Relaxed structures from a DFT study of the bcc Mo(110) / 7.8 F atoms per nm² / fcc Cu(111) junction

They can include metastable forms and reference structures, such as a clean host or a free molecule. Learned potentials proposed many of the starting structures, and made any amorphous part.

The stack (Cu63F6Mo55), relaxed in r2SCAN under constraints:
124
Lattice="6.7784 0 0 -0.1807 11.416 0 0 0 33" pbc="T T F"
Mo 2.149 0.519 6.5
Mo 6.446 1.557 6.5
Mo 3.964 2.595 6.5
Mo 1.483 3.632 6.5
Mo 5.78 4.67 6.5
Mo 3.299 5.708 6.5
Mo 0.818 6.746 6.5
Mo 5.115 7.784 6.5
Mo 2.633 8.821 6.5
Mo 0.152 9.859 6.5
Mo 4.449 10.897 6.5
Mo 0 0 8.729
Mo 4.297 1.038 8.729
Mo 1.816 2.076 8.729
Mo 6.113 3.113 8.729
Mo 3.632 4.151 8.729
Mo 1.15 5.189 8.729
Mo 5.447 6.227 8.729
Mo 2.966 7.265 8.729
Mo 0.485 8.303 8.729
Mo 4.782 9.34 8.729
Mo 2.301 10.378 8.729
Mo 6.45 1.55 10.944
Mo 3.962 2.588 10.937
Mo 1.484 3.637 10.936
Mo 5.775 4.674 10.941
Mo 3.29 5.712 10.948
Mo 2.158 0.515 10.952
Mo 0.814 6.753 10.97
Mo 5.11 7.788 10.983
Mo 2.635 8.823 11
Mo 0.158 9.857 10.985
Mo 4.453 10.891 10.974
Mo 6.11 3.111 13.134
Mo 0.014 0.003 13.181
Mo 4.292 1.041 13.186
Mo 1.817 2.068 13.163
Mo 3.628 4.157 13.159
Mo 1.152 5.183 13.177
Mo 5.432 6.223 13.167
Mo 2.945 7.275 13.231
Mo 2.32 10.37 13.242
Mo 0.464 8.3 13.274
Mo 4.806 9.345 13.278
Mo 6.438 1.595 15.325
Mo 3.955 2.634 15.314
Mo 1.487 3.599 15.307
Mo 5.776 4.638 15.317
Mo 2.088 0.541 15.418
Mo 3.364 5.687 15.397
Mo 0.767 6.633 15.399
Mo 5.078 7.641 15.43
Mo 2.638 8.828 15.373
Mo 4.5 11.011 15.428
Mo 0.202 10.017 15.461
F 2.169 6.723 16.954
F 6.411 7.577 17.023
F 3.927 8.418 16.989
F 1.383 9.244 17.006
F 3.13 10.993 17.007
F 5.665 10.118 17.065
Cu 1.932 2.292 17.507
Cu 6.214 3.159 17.475
Cu 3.716 4.034 17.506
Cu 4.422 1.502 17.604
Cu 1.223 4.799 17.592
Cu 0.096 0.66 17.678
Cu 5.534 5.648 17.665
Cu 2.899 1.351 19.625
Cu 0.459 2.159 19.603
Cu 4.776 2.986 19.593
Cu 2.333 3.804 19.588
Cu 6.664 4.627 19.634
Cu 1.817 6.251 19.647
Cu 3.77 7.889 19.609
Cu 1.341 8.708 19.636
Cu 5.697 9.536 19.631
Cu 3.257 10.339 19.64
Cu 5.35 0.539 19.677
Cu 4.209 5.443 19.652
Cu 6.178 7.072 19.664
Cu 0.846 11.138 19.703
Cu 3.895 0.32 21.691
Cu 1.464 1.143 21.701
Cu 5.802 1.96 21.691
Cu 3.362 2.767 21.677
Cu 0.925 3.569 21.672
Cu 5.267 4.38 21.689
Cu 2.831 5.189 21.695
Cu 0.406 6.012 21.701
Cu 4.749 6.829 21.689
Cu 2.331 7.642 21.668
Cu -0.101 8.467 21.676
Cu 4.247 9.278 21.666
Cu 1.82 10.09 21.697
Cu 6.153 10.916 21.707
Cu 2.47 0.073 23.739
Cu 0.036 0.889 23.739
Cu 4.38 1.704 23.739
Cu 1.947 2.519 23.739
Cu 6.291 3.335 23.739
Cu 3.858 4.15 23.739
Cu 1.424 4.966 23.739
Cu 5.768 5.781 23.739
Cu 3.335 6.597 23.739
Cu 0.901 7.412 23.739
Cu 5.246 8.227 23.739
Cu 2.812 9.043 23.739
Cu 0.378 9.858 23.739
Cu 4.723 10.674 23.739
Cu 5.383 0.654 25.804
Cu 2.95 1.469 25.804
Cu 0.516 2.285 25.804
Cu 4.86 3.1 25.804
Cu 2.427 3.916 25.804
Cu -0.007 4.731 25.804
Cu 4.338 5.547 25.804
Cu 1.904 6.362 25.804
Cu 6.248 7.177 25.804
Cu 3.815 7.993 25.804
Cu 1.381 8.808 25.804
Cu 5.726 9.624 25.804
Cu 3.292 10.439 25.804
Cu 0.858 11.255 25.804

The stack (Cu62F6Mo55), relaxed in r2SCAN under constraints:
123
Lattice="6.7784 0 0 -0.1807 11.416 0 0 0 33" pbc="T T F"
Mo 2.149 0.519 6.5
Mo 6.446 1.557 6.5
Mo 3.964 2.595 6.5
Mo 1.483 3.632 6.5
Mo 5.78 4.67 6.5
Mo 3.299 5.708 6.5
Mo 0.818 6.746 6.5
Mo 5.115 7.784 6.5
Mo 2.633 8.821 6.5
Mo 0.152 9.859 6.5
Mo 4.449 10.897 6.5
Mo 0 0 8.729
Mo 4.297 1.038 8.729
Mo 1.816 2.076 8.729
Mo 6.113 3.113 8.729
Mo 3.632 4.151 8.729
Mo 1.15 5.189 8.729
Mo 5.447 6.227 8.729
Mo 2.966 7.265 8.729
Mo 0.485 8.303 8.729
Mo 4.782 9.34 8.729
Mo 2.301 10.378 8.729
Mo 5.11 7.779 10.948
Mo 2.625 8.818 10.945
Mo 0.152 9.861 10.941
Mo 4.456 10.903 10.947
Mo 2.153 0.524 10.951
Mo 6.463 1.568 10.965
Mo 3.966 2.598 10.977
Mo 1.495 3.632 10.978
Mo 5.768 4.668 10.978
Mo 3.299 5.705 10.975
Mo 0.8 6.734 10.962
Mo 0.007 0.005 13.178
Mo 4.315 1.029 13.17
Mo 6.136 3.109 13.202
Mo 1.126 5.188 13.188
Mo 2.947 7.274 13.163
Mo 0.473 8.298 13.174
Mo 4.779 9.329 13.158
Mo 2.297 10.39 13.158
Mo 1.825 2.086 13.256
Mo 3.629 4.15 13.274
Mo 5.435 6.212 13.251
Mo 2.623 8.831 15.302
Mo 0.141 9.857 15.333
Mo 4.443 10.887 15.309
Mo 2.16 0.468 15.382
Mo 6.374 1.522 15.446
Mo 4.099 2.546 15.402
Mo 3.148 5.753 15.378
Mo 0.885 6.777 15.415
Mo 5.098 7.853 15.368
Mo 1.388 3.661 15.469
Mo 5.878 4.652 15.457
F 2.598 2.147 16.775
F 4.621 6.204 16.761
F 4.776 3.738 17.016
F 2.402 4.656 17.045
F 0.301 2.76 17.065
F 0.119 5.664 17.066
Cu 0.542 8.544 17.476
Cu 4.894 9.425 17.46
Cu 2.471 10.328 17.45
Cu 0.038 11.188 17.483
Cu 4.621 0.586 17.567
Cu 2.901 7.75 17.574
Cu 3.15 0.223 19.521
Cu 0.748 1.03 19.542
Cu 2.68 2.646 19.534
Cu 0.245 3.464 19.518
Cu 4.59 4.278 19.501
Cu 2.159 5.108 19.457
Cu 6.478 5.919 19.466
Cu 4.036 6.731 19.545
Cu 5.911 8.354 19.5
Cu 3.486 9.173 19.511
Cu 1.044 10.004 19.486
Cu 5.403 10.829 19.52
Cu 5.106 1.85 19.577
Cu 1.567 7.536 19.561
Cu 3.139 4.058 21.543
Cu 0.71 4.873 21.526
Cu 5.055 5.681 21.547
Cu 6.094 0.778 21.593
Cu 3.654 1.599 21.584
Cu 1.226 2.42 21.566
Cu 5.576 3.241 21.57
Cu 2.604 6.495 21.573
Cu 0.156 7.314 21.567
Cu 4.509 8.135 21.579
Cu 2.07 8.95 21.577
Cu 6.42 9.756 21.567
Cu 3.989 10.565 21.574
Cu 1.562 11.377 21.576
Cu 4.665 0.55 23.62
Cu 2.231 1.366 23.62
Cu 6.576 2.181 23.62
Cu 4.142 2.997 23.62
Cu 1.708 3.812 23.62
Cu 6.053 4.627 23.62
Cu 3.619 5.443 23.62
Cu 1.186 6.258 23.62
Cu 5.53 7.074 23.62
Cu 3.096 7.889 23.62
Cu 0.663 8.705 23.62
Cu 5.007 9.52 23.62
Cu 2.574 10.335 23.62
Cu 0.14 11.151 23.62
Cu 3.234 0.316 25.685
Cu 0.8 1.131 25.685
Cu 5.145 1.947 25.685
Cu 2.711 2.762 25.685
Cu 0.278 3.577 25.685
Cu 4.622 4.393 25.685
Cu 2.188 5.208 25.685
Cu 6.533 6.024 25.685
Cu 4.099 6.839 25.685
Cu 1.666 7.655 25.685
Cu 6.01 8.47 25.685
Cu 3.576 9.285 25.685
Cu 1.143 10.101 25.685
Cu 5.487 10.916 25.685

The stack (Cu63F6Mo55), relaxed in r2SCAN under constraints:
124
Lattice="6.7784 0 0 -0.1807 11.416 0 0 0 33" pbc="T T F"
Mo 2.149 0.519 6.5
Mo 6.446 1.557 6.5
Mo 3.964 2.595 6.5
Mo 1.483 3.632 6.5
Mo 5.78 4.67 6.5
Mo 3.299 5.708 6.5
Mo 0.818 6.746 6.5
Mo 5.115 7.784 6.5
Mo 2.633 8.821 6.5
Mo 0.152 9.859 6.5
Mo 4.449 10.897 6.5
Mo 0 0 8.729
Mo 4.297 1.038 8.729
Mo 1.816 2.076 8.729
Mo 6.113 3.113 8.729
Mo 3.632 4.151 8.729
Mo 1.15 5.189 8.729
Mo 5.447 6.227 8.729
Mo 2.966 7.265 8.729
Mo 0.485 8.303 8.729
Mo 4.782 9.34 8.729
Mo 2.301 10.378 8.729
Mo 5.789 4.666 10.947
Mo 3.303 5.703 10.939
Mo 0.817 6.742 10.935
Mo 5.116 7.789 10.936
Mo 2.629 8.828 10.943
Mo 2.142 0.52 10.985
Mo 6.444 1.555 10.998
Mo 3.968 2.589 10.983
Mo 1.486 3.624 10.969
Mo 0.143 9.862 10.951
Mo 4.445 10.903 10.974
Mo 2.968 7.266 13.132
Mo 6.757 0.008 13.241
Mo 6.133 3.103 13.229
Mo 3.647 4.156 13.164
Mo 1.148 5.194 13.174
Mo 5.451 6.221 13.157
Mo 0.483 8.309 13.163
Mo 4.786 9.337 13.185
Mo 2.285 10.374 13.18
Mo 4.272 1.032 13.278
Mo 1.835 2.078 13.273
Mo 3.306 5.739 15.314
Mo 0.816 6.778 15.305
Mo 5.125 7.743 15.312
Mo 2.642 8.783 15.324
Mo 6.442 1.548 15.373
Mo 4.001 2.735 15.425
Mo 1.535 3.743 15.393
Mo 5.716 4.69 15.394
Mo 0.213 9.838 15.418
Mo 4.4 10.782 15.43
Mo 2.098 0.359 15.464
F 0.13 3.646 16.946
F 0.913 1.127 17.011
F 5.147 1.955 16.987
F 2.665 2.795 17.018
F 5.766 10.788 17.015
F 3.412 0.251 17.071
Cu 5.354 6.337 17.501
Cu 2.854 7.213 17.47
Cu 0.356 8.079 17.505
Cu 1.066 5.572 17.587
Cu 4.646 8.87 17.603
Cu 3.535 4.724 17.659
Cu 2.192 9.711 17.678
Cu 5.802 0.011 19.647
Cu 3.37 0.82 19.636
Cu 0.951 1.649 19.635
Cu 5.297 2.466 19.612
Cu 0.463 4.102 19.647
Cu 2.399 5.726 19.635
Cu -0.044 6.548 19.591
Cu 4.292 7.365 19.59
Cu 1.825 8.194 19.602
Cu 6.158 8.996 19.634
Cu 2.886 3.285 19.663
Cu 4.849 4.914 19.654
Cu 3.706 9.804 19.689
Cu 1.255 10.627 19.714
Cu 1.965 0.61 21.694
Cu 6.311 1.42 21.666
Cu 3.886 2.233 21.678
Cu 1.448 3.055 21.688
Cu 5.799 3.865 21.694
Cu 3.368 4.69 21.709
Cu 0.93 5.508 21.692
Cu 5.28 6.323 21.686
Cu 2.841 7.136 21.671
Cu 0.406 7.941 21.685
Cu 4.744 8.751 21.706
Cu 2.299 9.568 21.728
Cu -0.146 10.384 21.715
Cu 4.213 11.202 21.694
Cu 0.547 0.369 23.745
Cu 4.891 1.185 23.745
Cu 2.458 2 23.745
Cu 0.024 2.816 23.745
Cu 4.368 3.631 23.745
Cu 1.935 4.446 23.745
Cu 6.279 5.262 23.745
Cu 3.846 6.077 23.745
Cu 1.412 6.893 23.745
Cu 5.756 7.708 23.745
Cu 3.323 8.524 23.745
Cu 0.889 9.339 23.745
Cu 5.234 10.154 23.745
Cu 2.8 10.97 23.745
Cu 5.894 0.135 25.811
Cu 3.46 0.95 25.811
Cu 1.027 1.765 25.811
Cu 5.371 2.581 25.811
Cu 2.938 3.396 25.811
Cu 0.504 4.212 25.811
Cu 4.848 5.027 25.811
Cu 2.415 5.843 25.811
Cu -0.019 6.658 25.811
Cu 4.326 7.473 25.811
Cu 1.892 8.289 25.811
Cu 6.236 9.104 25.811
Cu 3.803 9.92 25.811
Cu 1.369 10.735 25.811

The stack (Cu62F6Mo55), relaxed in r2SCAN under constraints:
123
Lattice="6.7784 0 0 -0.1807 11.416 0 0 0 33" pbc="T T F"
Mo 2.149 0.519 6.5
Mo 6.446 1.557 6.5
Mo 3.964 2.595 6.5
Mo 1.483 3.632 6.5
Mo 5.78 4.67 6.5
Mo 3.299 5.708 6.5
Mo 0.818 6.746 6.5
Mo 5.115 7.784 6.5
Mo 2.633 8.821 6.5
Mo 0.152 9.859 6.5
Mo 4.449 10.897 6.5
Mo 0 0 8.729
Mo 4.297 1.038 8.729
Mo 1.816 2.076 8.729
Mo 6.113 3.113 8.729
Mo 3.632 4.151 8.729
Mo 1.15 5.189 8.729
Mo 5.447 6.227 8.729
Mo 2.966 7.265 8.729
Mo 0.485 8.303 8.729
Mo 4.782 9.34 8.729
Mo 2.301 10.378 8.729
Mo 1.476 3.626 10.947
Mo 5.781 4.668 10.941
Mo 3.307 5.712 10.945
Mo 0.822 6.75 10.948
Mo 2.147 0.515 10.977
Mo 6.428 1.545 10.965
Mo 3.96 2.589 10.951
Mo 5.132 7.795 10.962
Mo 2.633 8.825 10.975
Mo 0.164 9.861 10.978
Mo 4.437 10.897 10.978
Mo 6.756 0.004 13.202
Mo 1.798 2.084 13.17
Mo 6.106 3.108 13.179
Mo 3.636 4.139 13.159
Mo 1.154 5.2 13.158
Mo 5.46 6.231 13.174
Mo 2.985 7.256 13.162
Mo 4.806 9.342 13.188
Mo 4.288 1.027 13.256
Mo 0.498 8.318 13.252
Mo 2.303 10.379 13.275
Mo 1.491 3.641 15.309
Mo 5.792 4.673 15.334
Mo 3.31 5.699 15.302
Mo 2.014 0.568 15.402
Mo 6.517 1.591 15.447
Mo 3.954 2.645 15.383
Mo 0.834 6.676 15.368
Mo 5.047 7.752 15.414
Mo 2.785 8.776 15.378
Mo 0.053 9.876 15.458
Mo 4.545 10.869 15.47
F 3.513 0.967 16.777
F 1.316 8.321 16.765
F 3.532 9.872 17.045
F 1.157 10.79 17.014
F 5.813 0.354 17.066
F 5.815 8.86 17.066
Cu 3.456 4.201 17.449
Cu 5.888 3.34 17.484
Cu 1.032 5.103 17.458
Cu 5.384 5.985 17.473
Cu 1.486 2.525 17.568
Cu 3.025 6.781 17.572
Cu 3.425 0.473 19.543
Cu 2.951 2.899 19.527
Cu 0.525 3.704 19.524
Cu 4.885 4.528 19.488
Cu 2.439 5.362 19.512
Cu 0.01 6.174 19.502
Cu 6.224 8.617 19.482
Cu 3.774 9.428 19.468
Cu 1.348 10.255 19.509
Cu 5.683 11.073 19.523
Cu 1 1.267 19.586
Cu 5.353 2.088 19.552
Cu 4.354 6.989 19.567
Cu 1.888 7.799 19.554
Cu -0.065 10.007 21.543
Cu 4.277 10.819 21.549
Cu 2.023 0.219 21.583
Cu 6.36 1.037 21.595
Cu 3.936 1.856 21.591
Cu 1.512 2.677 21.602
Cu 5.858 3.49 21.587
Cu 3.43 4.307 21.572
Cu 0.994 5.116 21.576
Cu 5.339 5.925 21.582
Cu 2.895 6.743 21.601
Cu 0.448 7.564 21.57
Cu 4.803 8.385 21.564
Cu 2.372 9.195 21.557
Cu 4.952 0.8 23.628
Cu 2.518 1.616 23.628
Cu 0.085 2.431 23.628
Cu 4.429 3.247 23.628
Cu 1.995 4.062 23.628
Cu 6.34 4.878 23.628
Cu 3.906 5.693 23.628
Cu 1.473 6.508 23.628
Cu 5.817 7.324 23.628
Cu 3.383 8.139 23.628
Cu 0.95 8.955 23.628
Cu 5.294 9.77 23.628
Cu 2.861 10.586 23.628
Cu 0.427 11.401 23.628
Cu 3.521 0.566 25.693
Cu 1.088 1.381 25.693
Cu 5.432 2.197 25.693
Cu 2.998 3.012 25.693
Cu 0.565 3.827 25.693
Cu 4.909 4.643 25.693
Cu 2.476 5.458 25.693
Cu 0.042 6.274 25.693
Cu 4.386 7.089 25.693
Cu 1.953 7.905 25.693
Cu 6.297 8.72 25.693
Cu 3.864 9.535 25.693
Cu 1.43 10.351 25.693
Cu 5.774 11.166 25.693

The stack (Cu64F6Mo55), relaxed in r2SCAN under constraints:
125
Lattice="6.7784 0 0 -0.1807 11.416 0 0 0 33" pbc="T T F"
Mo 2.149 0.519 6.5
Mo 6.446 1.557 6.5
Mo 3.964 2.595 6.5
Mo 1.483 3.632 6.5
Mo 5.78 4.67 6.5
Mo 3.299 5.708 6.5
Mo 0.818 6.746 6.5
Mo 5.115 7.784 6.5
Mo 2.633 8.821 6.5
Mo 0.152 9.859 6.5
Mo 4.449 10.897 6.5
Mo 0 0 8.729
Mo 4.297 1.038 8.729
Mo 1.816 2.076 8.729
Mo 6.113 3.113 8.729
Mo 3.632 4.151 8.729
Mo 1.15 5.189 8.729
Mo 5.447 6.227 8.729
Mo 2.966 7.265 8.729
Mo 0.485 8.303 8.729
Mo 4.782 9.34 8.729
Mo 2.301 10.378 8.729
Mo 3.972 2.59 10.946
Mo 1.492 3.632 10.942
Mo 5.78 4.676 10.944
Mo 3.299 5.709 10.937
Mo 0.816 6.748 10.95
Mo 2.154 0.518 10.968
Mo 6.446 1.559 10.951
Mo 5.109 7.788 10.964
Mo 2.625 8.826 10.98
Mo 0.153 9.86 10.983
Mo 4.448 10.896 10.981
Mo 0.011 0.001 13.198
Mo 4.293 1.032 13.217
Mo 1.828 2.077 13.178
Mo 6.133 3.114 13.162
Mo 3.634 4.15 13.165
Mo 1.149 5.191 13.172
Mo 5.46 6.219 13.177
Mo 2.933 7.263 13.174
Mo 0.462 8.307 13.224
Mo 4.767 9.343 13.238
Mo 2.323 10.379 13.268
Mo 6.464 1.632 15.339
Mo 3.958 2.651 15.325
Mo 3.297 5.653 15.317
Mo 0.107 10.021 15.34
Mo 1.499 3.642 15.359
Mo 5.809 4.682 15.365
Mo 5.019 7.649 15.373
Mo 2.644 8.636 15.369
Mo 2.129 0.579 15.506
Mo 0.845 6.684 15.477
Mo 4.549 11.051 15.483
F 6.509 8.247 16.662
F 1.616 10.109 16.72
F 4.097 9.026 16.781
F 1.943 7.713 17.142
F 3.594 0.033 17.161
F 5.891 10.568 17.159
Cu 6.528 3.331 17.536
Cu 4.025 4.194 17.519
Cu 2.188 2.484 17.596
Cu 1.585 5.031 17.591
Cu 4.693 1.771 17.709
Cu 5.953 5.831 17.675
Cu 0.334 0.906 17.796
Cu 3.637 6.611 17.78
Cu 3.206 1.542 19.737
Cu 0.781 2.346 19.712
Cu 5.111 3.173 19.689
Cu 2.67 3.986 19.655
Cu 0.242 4.805 19.682
Cu 4.593 5.613 19.746
Cu 6.502 7.252 19.726
Cu 6.01 9.709 19.733
Cu 5.648 0.725 19.793
Cu 2.143 6.424 19.75
Cu 4.097 8.068 19.766
Cu 1.66 8.872 19.753
Cu 3.565 10.51 19.755
Cu 1.151 11.312 19.795
Cu 4.212 0.5 21.798
Cu 1.785 1.318 21.806
Cu 6.13 2.135 21.799
Cu 3.691 2.948 21.775
Cu 1.26 3.753 21.763
Cu 5.608 4.557 21.775
Cu 3.17 5.365 21.791
Cu 0.732 6.187 21.79
Cu 5.087 6.999 21.808
Cu 2.653 7.813 21.797
Cu 0.218 8.637 21.776
Cu 4.571 9.459 21.784
Cu 2.138 10.265 21.801
Cu 6.475 11.09 21.81
Cu 2.798 0.249 23.844
Cu 0.364 1.065 23.844
Cu 4.709 1.88 23.844
Cu 2.275 2.696 23.844
Cu 6.62 3.511 23.844
Cu 4.186 4.327 23.844
Cu 1.752 5.142 23.844
Cu 6.097 5.957 23.844
Cu 3.663 6.773 23.844
Cu 1.229 7.588 23.844
Cu 5.574 8.404 23.844
Cu 3.14 9.219 23.844
Cu 0.706 10.035 23.844
Cu 5.051 10.85 23.844
Cu 1.367 0.015 25.909
Cu 5.712 0.83 25.909
Cu 3.278 1.646 25.909
Cu 0.844 2.461 25.909
Cu 5.189 3.276 25.909
Cu 2.755 4.092 25.909
Cu 0.321 4.907 25.909
Cu 4.666 5.723 25.909
Cu 2.232 6.538 25.909
Cu 6.577 7.354 25.909
Cu 4.143 8.169 25.909
Cu 1.709 8.984 25.909
Cu 6.054 9.8 25.909
Cu 3.62 10.615 25.909

The stack (Cu63F6Mo55), relaxed in r2SCAN under constraints:
124
Lattice="6.7784 0 0 -0.1807 11.416 0 0 0 33" pbc="T T F"
Mo 2.149 0.519 6.5
Mo 6.446 1.557 6.5
Mo 3.964 2.595 6.5
Mo 1.483 3.632 6.5
Mo 5.78 4.67 6.5
Mo 3.299 5.708 6.5
Mo 0.818 6.746 6.5
Mo 5.115 7.784 6.5
Mo 2.633 8.821 6.5
Mo 0.152 9.859 6.5
Mo 4.449 10.897 6.5
Mo 0 0 8.729
Mo 4.297 1.038 8.729
Mo 1.816 2.076 8.729
Mo 6.113 3.113 8.729
Mo 3.632 4.151 8.729
Mo 1.15 5.189 8.729
Mo 5.447 6.227 8.729
Mo 2.966 7.265 8.729
Mo 0.485 8.303 8.729
Mo 4.782 9.34 8.729
Mo 2.301 10.378 8.729
Mo 0.815 6.746 10.943
Mo 5.121 7.789 10.941
Mo 2.635 8.822 10.942
Mo 0.152 9.865 10.948
Mo 2.144 0.518 10.967
Mo 6.44 1.557 10.982
Mo 3.956 2.594 10.98
Mo 1.481 3.631 10.972
Mo 5.78 4.666 10.964
Mo 3.298 5.702 10.953
Mo 4.453 10.905 10.958
Mo 0.012 0.015 13.229
Mo 4.282 1.028 13.22
Mo 1.797 2.067 13.242
Mo 6.106 3.112 13.22
Mo 3.646 4.148 13.218
Mo 1.169 5.18 13.193
Mo 5.463 6.223 13.18
Mo 2.983 7.265 13.16
Mo 0.499 8.315 13.168
Mo 4.779 9.339 13.164
Mo 2.309 10.387 13.173
Mo 0.836 6.758 15.327
Mo 5.124 7.772 15.35
Mo 0.21 9.793 15.289
Mo 6.426 1.479 15.449
Mo 3.945 2.505 15.36
Mo 1.477 3.698 15.355
Mo 5.889 4.794 15.394
Mo 3.359 5.831 15.397
Mo 2.684 8.84 15.359
Mo 4.382 10.825 15.379
Mo 2.159 0.57 15.539
F 5.405 3.084 16.725
F 3.136 4.107 16.654
F 5.304 0.538 17.023
F 0.837 1.141 17.138
F 3.173 1.604 17.104
F 0.895 3.609 17.372
Cu 5.17 6.423 17.548
Cu 2.734 7.294 17.518
Cu 0.291 8.179 17.483
Cu 4.595 9.04 17.531
Cu 0.791 5.669 17.637
Cu 2.217 9.95 17.584
Cu 6.595 10.575 17.776
Cu 3.28 1.015 19.6
Cu 0.835 1.809 19.641
Cu 4.675 5.09 19.615
Cu 2.269 5.91 19.619
Cu 6.594 6.717 19.614
Cu 4.165 7.534 19.577
Cu 1.736 8.37 19.584
Cu 6.056 9.164 19.648
Cu 3.639 10 19.631
Cu 5.7 0.209 19.728
Cu 5.177 2.651 19.682
Cu 2.766 3.467 19.665
Cu 0.314 4.264 19.67
Cu 1.223 10.802 19.723
Cu 0.374 0.431 21.72
Cu 4.699 1.258 21.705
Cu 2.28 2.064 21.671
Cu 6.631 2.877 21.692
Cu 4.19 3.713 21.696
Cu 1.76 4.526 21.691
Cu 6.104 5.334 21.697
Cu 3.673 6.155 21.686
Cu 1.239 6.969 21.678
Cu 5.582 7.768 21.681
Cu 3.152 8.581 21.679
Cu 0.72 9.385 21.709
Cu 5.06 10.204 21.717
Cu 2.643 11.032 21.706
Cu 1.795 0.672 23.747
Cu 6.139 1.488 23.747
Cu 3.706 2.303 23.747
Cu 1.272 3.118 23.747
Cu 5.616 3.934 23.747
Cu 3.183 4.749 23.747
Cu 0.749 5.565 23.747
Cu 5.094 6.38 23.747
Cu 2.66 7.196 23.747
Cu 0.226 8.011 23.747
Cu 4.571 8.826 23.747
Cu 2.137 9.642 23.747
Cu 6.481 10.457 23.747
Cu 4.048 11.273 23.747
Cu 5.659 0.091 25.812
Cu 3.225 0.907 25.812
Cu 0.792 1.722 25.812
Cu 5.136 2.538 25.812
Cu 2.703 3.353 25.812
Cu 0.269 4.168 25.812
Cu 4.613 4.984 25.812
Cu 2.18 5.799 25.812
Cu 6.524 6.615 25.812
Cu 4.091 7.43 25.812
Cu 1.657 8.246 25.812
Cu 6.001 9.061 25.812
Cu 3.568 9.876 25.812
Cu 1.134 10.692 25.812

The stack (Cu64F6Mo55), relaxed in r2SCAN under constraints:
125
Lattice="6.7784 0 0 -0.1807 11.416 0 0 0 33" pbc="T T F"
Mo 2.149 0.519 6.5
Mo 6.446 1.557 6.5
Mo 3.964 2.595 6.5
Mo 1.483 3.632 6.5
Mo 5.78 4.67 6.5
Mo 3.299 5.708 6.5
Mo 0.818 6.746 6.5
Mo 5.115 7.784 6.5
Mo 2.633 8.821 6.5
Mo 0.152 9.859 6.5
Mo 4.449 10.897 6.5
Mo 0 0 8.729
Mo 4.297 1.038 8.729
Mo 1.816 2.076 8.729
Mo 6.113 3.113 8.729
Mo 3.632 4.151 8.729
Mo 1.15 5.189 8.729
Mo 5.447 6.227 8.729
Mo 2.966 7.265 8.729
Mo 0.485 8.303 8.729
Mo 4.782 9.34 8.729
Mo 2.301 10.378 8.729
Mo 3.965 2.596 10.949
Mo 1.49 3.627 10.944
Mo 5.789 4.67 10.941
Mo 3.298 5.714 10.944
Mo 0.817 6.748 10.938
Mo 2.147 0.516 10.981
Mo 6.451 1.554 10.966
Mo 5.113 7.786 10.951
Mo 2.628 8.825 10.967
Mo 0.143 9.863 10.984
Mo 4.45 10.897 10.985
Mo 4.308 1.034 13.195
Mo 1.811 2.069 13.21
Mo 6.123 3.113 13.174
Mo 3.65 4.152 13.158
Mo 1.151 5.189 13.163
Mo 5.444 6.227 13.17
Mo 2.977 7.254 13.176
Mo 0.45 8.303 13.179
Mo 4.76 9.344 13.232
Mo 2.283 10.378 13.246
Mo -0.16 11.414 13.271
Mo 3.98 2.666 15.33
Mo 1.472 3.687 15.314
Mo 0.812 6.687 15.312
Mo 4.402 11.056 15.35
Mo 5.791 4.673 15.357
Mo 3.325 5.718 15.368
Mo 2.533 8.697 15.377
Mo 0.165 9.673 15.4
Mo 2.242 0.678 15.47
Mo 6.423 1.609 15.499
Mo 5.137 7.712 15.473
F 4.028 9.273 16.667
F 5.902 11.113 16.747
F 1.598 9.961 16.871
F 3.551 0.172 17.142
F 1.103 1.049 17.15
F 6.223 8.691 17.145
Cu 4.029 4.345 17.529
Cu 1.512 5.213 17.516
Cu 6.477 3.492 17.588
Cu 5.867 6.037 17.599
Cu 2.214 2.799 17.676
Cu 3.477 6.851 17.687
Cu 4.644 1.925 17.771
Cu 1.184 7.638 17.775
Cu 3.564 2.941 19.746
Cu 1.123 3.765 19.686
Cu 5.474 4.579 19.671
Cu 3.03 5.391 19.676
Cu 0.577 6.222 19.701
Cu 4.928 7.028 19.724
Cu 1.964 10.27 19.749
Cu 4.072 0.493 19.767
Cu 1.642 1.314 19.751
Cu 6.011 2.131 19.758
Cu 2.516 7.847 19.787
Cu 0.052 8.662 19.779
Cu 4.401 9.463 19.759
Cu 6.308 11.108 19.759
Cu 2.642 0.267 21.789
Cu 0.215 1.089 21.801
Cu 4.559 1.905 21.813
Cu 2.121 2.724 21.794
Cu 6.473 3.541 21.785
Cu 4.041 4.349 21.774
Cu 1.606 5.161 21.765
Cu 5.948 5.967 21.784
Cu 3.512 6.775 21.805
Cu 1.072 7.593 21.812
Cu 5.413 8.405 21.8
Cu 2.984 9.233 21.807
Cu 0.55 10.05 21.793
Cu 4.897 10.862 21.794
Cu 1.225 0.028 23.847
Cu 5.57 0.843 23.847
Cu 3.136 1.658 23.847
Cu 0.703 2.474 23.847
Cu 5.047 3.289 23.847
Cu 2.613 4.105 23.847
Cu 0.18 4.92 23.847
Cu 4.524 5.736 23.847
Cu 2.091 6.551 23.847
Cu 6.435 7.366 23.847
Cu 4.001 8.182 23.847
Cu 1.568 8.997 23.847
Cu 5.912 9.813 23.847
Cu 3.479 10.628 23.847
Cu 4.139 0.608 25.912
Cu 1.705 1.424 25.912
Cu 6.05 2.239 25.912
Cu 3.616 3.055 25.912
Cu 1.183 3.87 25.912
Cu 5.527 4.685 25.912
Cu 3.093 5.501 25.912
Cu 0.66 6.316 25.912
Cu 5.004 7.132 25.912
Cu 2.571 7.947 25.912
Cu 0.137 8.763 25.912
Cu 4.481 9.578 25.912
Cu 2.048 10.393 25.912
Cu 6.392 11.209 25.912
